Relaxed surfaces of GaSe2 (Pnnm)

Miller indices refer to the conventional cell with roughly a = 5.5 Å, b = 15.0 Å, c = 3.8 Å. A slab's termination, or an adsorbate's site, needn't be the most stable one. Unless it was free, the lattice is the bulk crystal's, which may come from another functional.

A (101) slab (16 Ga and 32 Se atoms), relaxed in r2SCAN+rVV10 with the first 16 atoms held:
48
Lattice="6.6573 0 0 0 14.5479 0 0 0 26.5914" pbc="T T F"
Se 6.187 2.512 11.115
Se 2.858 4.762 11.115
Se 2.993 0.719 11.21
Se 6.322 6.555 11.21
Se 2.544 7.993 13.248
Se 5.873 13.829 13.248
Se 6.007 9.786 13.343
Se 2.679 12.036 13.343
Ga 6.345 2.642 13.582
Ga 3.016 4.632 13.582
Ga 3.628 9.916 14.015
Ga 0.3 11.906 14.015
Se 0.772 0.719 14.349
Se 3.966 2.512 14.254
Se 0.637 4.762 14.254
Se 4.1 6.555 14.349
Se 5.6 10.085 7.049
Se 2.298 11.842 7.268
Se 1.821 7.582 7.448
Se 5.109 14.36 7.424
Ga 1.124 9.793 7.937
Ga 4.747 12.092 7.881
Se 2.212 2.51 8.037
Se 5.458 4.789 8.017
Ga 0.059 6.645 8.63
Ga 3.381 0.616 8.804
Se 1.642 13.268 9.115
Se 4.933 8.042 9.871
Ga 5.142 4.545 10.336
Ga 1.858 2.641 10.355
Se 1.618 9.731 10.383
Se 4.969 12.078 10.378
Ga 5.942 9.972 10.93
Ga 2.612 11.888 10.877
Se 3.901 13.866 16.295
Se 4.014 9.79 16.357
Se 0.613 12.008 16.435
Ga 4.167 2.832 16.726
Ga 0.842 4.517 16.774
Se 0.524 8.105 16.864
Se 5.455 0.785 17.189
Ga 4.943 11.892 17.214
Se 2.164 6.504 17.304
Se 1.922 2.533 17.436
Ga 1.831 10.041 17.405
Se 5.254 4.772 17.487
Se 4.692 11.36 19.501
Se 2.365 10.896 19.562

A (130) slab (24 Ga and 48 Se atoms), relaxed in r2SCAN+rVV10 with the first 28 atoms held:
72
Lattice="7.6909 0 0 0 21.8502 0 0 0 24.991" pbc="T T F"
Se 1.923 0.049 10.588
Se 5.768 0.049 10.588
Se 1.923 2.429 10.785
Se 5.768 2.429 10.785
Se 0 5.527 11.146
Se 3.845 5.527 11.146
Se 1.923 9.052 11.277
Se 5.768 9.052 11.277
Se 0 12.397 11.858
Se 3.845 12.397 11.858
Ga 1.923 6.773 12.084
Ga 5.768 6.773 12.084
Ga 0 10.125 12.408
Ga 3.845 10.125 12.408
Ga 0 18.258 12.583
Ga 3.845 18.258 12.583
Ga 1.923 21.61 12.907
Ga 5.768 21.61 12.907
Se 0 15.986 13.133
Se 3.845 15.986 13.133
Se 1.923 19.331 13.714
Se 5.768 19.331 13.714
Se 0 1.006 13.845
Se 3.845 1.006 13.845
Se 1.923 4.104 14.206
Se 5.768 4.104 14.206
Se 1.923 6.484 14.403
Se 5.768 6.484 14.403
Se 0.034 1.607 7.328
Se 3.809 1.605 7.329
Se 6.707 16.04 7.54
Se 2.863 16.054 7.55
Se 5.767 4.842 7.678
Se 1.923 5.165 7.743
Se 6.963 8.3 8.143
Se 4.573 8.309 8.168
Ga 5.767 2.483 8.318
Ga 1.922 2.636 8.308
Ga 3.972 6.062 8.723
Ga 7.564 6.061 8.723
Ga 3.381 14.426 9.224
Ga 7.225 14.423 9.222
Se 3.414 12.04 9.399
Se 7.262 12.039 9.403
Ga 1.866 17.124 9.441
Ga 5.708 17.115 9.426
Se 3.815 18.589 10.153
Se 7.644 18.586 10.151
Se 1.453 15.101 10.685
Se 5.299 15.1 10.684
Se 1.421 13.223 13.999
Se 5.262 13.219 13.996
Se 0.027 9.826 14.91
Se 3.858 9.825 14.911
Ga 5.835 11.349 15.313
Ga 1.989 11.357 15.324
Se 3.615 16.27 15.523
Se 7.458 16.269 15.522
Ga 0.323 13.968 15.999
Ga 4.166 13.968 15.998
Ga 0.126 0.475 16.266
Ga 3.719 0.474 16.266
Ga 5.768 3.898 16.682
Ga 1.922 4.051 16.672
Se 0.728 20.09 16.862
Se 3.118 20.094 16.88
Se 5.768 1.374 17.249
Se 1.922 1.697 17.311
Se 2.321 12.836 17.278
Se 6.167 12.825 17.269
Se 3.88 4.932 17.661
Se 7.655 4.933 17.661
